Relaxed surfaces of Hf3C2S2 (R-3m)

Miller indices refer to the conventional cell with roughly a = 3.4 Å, c = 34.4 Å. A slab's termination, or an adsorbate's site, needn't be the most stable one. Unless it was free, the lattice is the bulk crystal's, which may come from another functional.

A (0001) slab with H added as an adsorbate (C8HHf12S8), relaxed in r2SCAN with the first 16 atoms held:
29
Lattice="6.7679 0 0 -3.3839 5.8611 0 0 0 23.4102" pbc="T T F"
S 0 0 6.25
S 3.384 0 6.25
S -1.692 2.931 6.25
S 1.692 2.931 6.25
Hf 0 1.954 7.81
Hf 3.384 1.954 7.81
Hf -1.692 4.884 7.81
Hf 1.692 4.884 7.81
C 1.692 0.977 9.121
C 5.076 0.977 9.121
C 0 3.907 9.121
C 3.384 3.907 9.121
Hf 0 0 10.455
Hf 3.384 0 10.455
Hf -1.692 2.931 10.455
Hf 1.692 2.931 10.455
C 3.384 1.946 11.822
C 0 1.954 11.809
C -1.685 4.888 11.822
C 1.685 4.888 11.822
Hf 1.65 1.001 13.063
Hf 5.118 1.001 13.063
Hf 0 3.859 13.063
Hf 3.384 3.907 13.097
S 3.383 0 14.649
S 0 0.008 14.673
S -1.685 2.927 14.673
S 1.685 2.927 14.673
H -0.002 5.86 15.989

A (0001) slab with H added as an adsorbate (C8HHf12S8), relaxed in r2SCAN with the first 16 atoms held:
29
Lattice="6.7679 0 0 -3.3839 5.8611 0 0 0 23.4102" pbc="T T F"
S 0 0 6.25
S 3.384 0 6.25
S -1.692 2.931 6.25
S 1.692 2.931 6.25
Hf 0 1.954 7.81
Hf 3.384 1.954 7.81
Hf -1.692 4.884 7.81
Hf 1.692 4.884 7.81
C 1.692 0.977 9.121
C 5.076 0.977 9.121
C 0 3.907 9.121
C 3.384 3.907 9.121
Hf 0 0 10.455
Hf 3.384 0 10.455
Hf -1.692 2.931 10.455
Hf 1.692 2.931 10.455
C 0.007 1.959 11.819
C 3.377 1.959 11.819
C -1.692 4.894 11.819
C 1.692 4.87 11.828
Hf 1.692 0.952 13.047
Hf 5.076 0.972 13.099
Hf -0.035 3.91 13.071
Hf 3.419 3.91 13.071
S 0.014 0.002 14.668
S 3.37 0.002 14.668
S -1.692 2.932 14.671
S 1.692 3.081 14.839
H 1.692 1.772 15.235
